Relaxed surfaces of SnS2 (Imma)

Miller indices refer to the conventional cell with roughly a = 7.4 Å, b = 7.7 Å, c = 10.4 Å. A slab's termination, or an adsorbate's site, needn't be the most stable one. Unless it was free, the lattice is the bulk crystal's, which may come from another functional.

A (110) slab (16 S and 8 Sn atoms), relaxed in r2SCAN+rVV10 with the first 12 atoms held:
24
Lattice="7.3284 0 0 0.2388 7.3245 0 0 0 23.6219" pbc="T T F"
Sn 3.681 5.78 9.768
S 0.175 3.621 10.936
S 0.035 0.205 11.079
Sn 2.011 1.946 11.082
S 3.986 3.687 11.084
S 3.847 0.271 11.227
Sn 0.579 5.436 12.395
S 5.635 2.003 13.564
S 2.217 1.975 13.706
Sn 4.021 3.892 13.709
S 5.826 5.81 13.712
S 2.407 5.782 13.854
Sn 4.076 0.495 6.933
S 6.191 1.737 7.506
S 1.829 5.44 8.193
S 5.486 5.804 8.158
S 2.163 1.71 8.544
Sn 0.193 0.076 8.59
Sn 0.121 2.318 15.06
Sn 6.566 5.93 16.059
S 4.232 3.698 16.219
S 0.623 4.059 16.645
S 0.295 0.516 16.688
S 4.316 5.617 16.926

A (121) slab (32 S and 16 Sn atoms), relaxed in r2SCAN+rVV10 with the first 24 atoms held:
48
Lattice="7.3284 0 0 3.5437 11.9719 0 0 0 25.8456" pbc="T T F"
S 3.386 7.62 10.355
S 5.353 1.563 10.548
S 7.296 7.708 10.471
S 1.836 1.568 10.71
Sn 5.658 4.022 10.813
Sn 0 0 11.315
Sn 1.772 5.986 11.315
Sn 5.214 7.95 11.818
S 9.036 10.403 11.92
S 5.519 10.409 12.082
S 3.577 4.264 12.159
S 7.486 4.352 12.275
S 3.625 1.039 13.571
S 7.534 1.126 13.686
S 9.136 6.954 13.764
S 5.619 6.959 13.926
Sn 9.441 9.413 14.028
Sn 3.782 5.391 14.53
Sn 5.554 11.377 14.53
Sn 5.452 1.369 15.033
S 1.946 3.822 15.135
S 5.758 3.827 15.297
S 7.359 9.655 15.375
S 3.94 9.743 15.49
S 5.387 8.026 6.77
Sn 5.765 10.487 6.836
S 6.747 2.037 6.971
S 3.134 1.977 7.09
S 8.868 6.018 7.659
Sn 5.005 0.837 8.153
S 7.881 10.515 8.218
Sn 6.633 6.725 8.279
Sn 1.228 1.361 8.426
S 5.149 4.857 8.643
S 3.861 11.072 8.844
S 1.596 4.637 9.173
S 2.186 0.754 16.672
S 3.465 6.291 17.002
S 5.962 0.534 17.202
Sn 2.554 4.03 17.42
S 6.774 6.847 17.627
Sn 8.021 10.638 17.567
Sn 6.106 4.554 17.693
S 5.787 11.345 18.186
S 7.977 3.414 18.755
S 4.364 3.354 18.875
Sn 8.89 6.876 19.01
S 9.268 9.337 19.075

A (211) slab (64 S and 32 Sn atoms), relaxed in r2SCAN+rVV10 with the first 30 atoms held:
96
Lattice="12.7613 0 0 3.5241 14.2269 0 0 0 26.7102" pbc="T T F"
S 8.49 2.967 11.131
S 10.252 10.08 11.131
Sn 6.381 1.827 11.801
Sn 8.143 8.94 11.801
S 10.544 0.616 12.513
S 4.272 0.686 12.472
S 12.306 7.729 12.513
S 6.034 7.8 12.472
S 5.128 3.996 12.612
S 11.509 4 12.619
S 6.89 11.11 12.612
S 13.271 11.113 12.619
Sn 14.405 6.792 13.064
Sn 16.167 13.905 13.064
Sn 10.452 6.297 13.355
Sn 12.214 13.41 13.355
Sn 6.499 5.801 13.646
Sn 8.261 12.915 13.646
S 1.253 1.484 14.098
S 7.633 1.48 14.091
S 3.015 8.597 14.098
S 9.395 8.593 14.091
S 2.109 4.794 14.238
S 8.598 4.864 14.197
S 3.871 11.907 14.238
S 10.36 11.978 14.197
Sn 12.761 3.653 14.909
Sn 14.523 10.767 14.909
S 10.652 2.513 15.579
S 12.415 9.626 15.579
Sn 10.273 2.756 7.002
Sn 6.714 3.011 7.27
S 8.42 1.198 7.408
Sn 7.748 10.592 7.374
S 2.98 6.542 7.451
S 10.197 9.917 7.512
S 4.716 13.656 7.457
S 8.805 4.774 7.748
S 11.025 11.79 7.788
S 2.868 4.558 7.938
S 4.551 11.694 8.038
S 12.308 5.779 9.139
S 13.274 9.458 9.096
S 7.767 12.712 9.094
Sn 14.221 7.27 9.213
S 14.032 12.93 9.178
Sn 12.464 0.074 9.263
S 5.888 5.905 9.344
S 5.363 2.176 9.47
S 11.432 2.263 9.486
S 6.908 9.245 9.514
Sn 9.961 12.102 9.947
Sn 7.982 4.998 10.035
Sn 4.162 4.286 10.092
Sn 5.814 11.388 10.238
Sn 14.567 10.975 10.481
Sn 12.915 3.957 10.557
S 2.215 2.916 10.992
S 2.988 6.712 11.029
S 9.415 6.785 10.981
S 4.832 13.848 11.042
S 11.207 13.939 11.004
S 3.881 10.023 11.057
S 4.166 2.564 15.718
S 11.459 5.768 15.706
S 5.072 5.858 15.668
S 6.024 9.684 15.653
S 13.251 12.921 15.729
S 6.917 12.995 15.681
Sn 6.227 1.523 16.153
Sn 8.099 8.732 16.229
Sn 4.091 8.319 16.472
Sn 2.219 1.194 16.618
Sn 11.16 0.482 16.675
Sn 12.705 7.605 16.763
S 7.71 3.217 17.224
S 1.017 3.304 17.24
S 2.997 10.462 17.197
Sn 6.678 5.405 17.448
S 4.017 13.801 17.366
S 8.634 6.777 17.532
Sn 8.445 12.437 17.497
S 2.138 6.995 17.616
S 9.392 10.249 17.614
S 10.358 13.927 17.571
S 5.354 8.012 18.672
S 3.513 0.922 18.772
S 11.641 7.916 18.922
S 10.337 0.706 18.962
S 12.469 9.789 19.198
S 10.722 4.281 19.302
S 5.189 6.051 19.253
Sn 14.918 9.114 19.337
S 6.925 13.165 19.259
Sn 12.428 2.469 19.44
Sn 8.869 2.724 19.709

A (011) slab (32 S and 16 Sn atoms), relaxed in r2SCAN+rVV10 with the first 14 atoms held:
48
Lattice="7.3284 0 0 0.2365 12.5537 0 0 0 26.5451" pbc="T T F"
Sn 0 0 11.95
Sn 3.782 6.277 11.95
S 1.836 1.037 13.273
S 5.619 7.314 13.273
S 5.353 0.95 13.409
S 3.577 4.095 13.409
S 0.158 4.229 13.354
S 1.807 7.227 13.409
S 7.359 10.372 13.409
S 3.94 10.506 13.354
Sn 5.658 3.197 14.441
Sn 2.113 9.473 14.441
Sn 1.772 5.141 15.016
Sn 5.554 11.418 15.016
S 2.859 9.618 7.009
S 4.834 9.175 7.07
S 0.493 12.087 7.144
S 3.877 0.134 7.185
S 7.392 5.745 7.249
S 3.889 6.098 7.232
S 2.472 2.829 7.691
Sn 5.032 2.356 8.143
Sn 5.833 11.183 8.15
Sn 2.059 5.114 8.467
Sn 1.841 0.563 8.837
Sn 5.706 6.621 8.821
Sn 2.035 9.012 9.275
S 6.991 8.734 9.624
S 0.296 1.816 10.292
S 4.113 1.138 10.351
S 4.064 8.335 10.401
S 5.386 4.955 10.528
S 1.976 11.19 10.488
S 5.258 11.858 10.531
S 1.641 5.658 10.724
Sn 1.454 0.832 15.594
Sn 5.244 7.071 15.588
S 1.714 3.063 16.638
S 7.293 6.154 16.632
S 5.509 9.34 16.632
S 5.157 2.9 16.704
S 3.4 6.081 16.692
S 1.59 9.191 16.72
S 7.206 12.321 16.687
S 3.768 12.442 16.653
Sn 3.449 10.222 17.869
Sn 6.984 3.93 18.042
S 3.545 10.247 20.088
